Relaxed crystal structures

PbPt2O6 (P-31m), relaxed in r2SCAN:
{"group": "P-31m", "cell": {"a": 5.263, "c": 4.605}, "sites": [["Pb", "1a", 0, 0, 0], ["Pt", "2d", "1/3", "2/3", 0.5], ["O", "6k", 0.3623, 0, 0.2671]]}

PtSb2 (Pa-3), relaxed in r2SCANh:
{"group": "Pa-3", "cell": {"a": 6.477}, "sites": [["Pt", "4a", 0, 0, 0], ["Sb", "8c", 0.3757, 0.3757, 0.3757]]}

Pt2HgPo3 (P-3m1), relaxed in r2SCAN:
{"group": "P-3m1", "cell": {"a": 8.182, "c": 5.656}, "sites": [["Pt", "1a", 0, 0, 0], ["Pt", "3e", 0.5, 0, 0], ["Hg", "2d", "1/3", "2/3", 0.2908], ["Po", "6i", 0.1713, 0.8287, 0.7516]]}

PtAs2 (Pa-3), relaxed in r2SCANh:
{"group": "Pa-3", "cell": {"a": 5.986}, "sites": [["Pt", "4a", 0, 0, 0], ["As", "8c", 0.384, 0.384, 0.384]]}
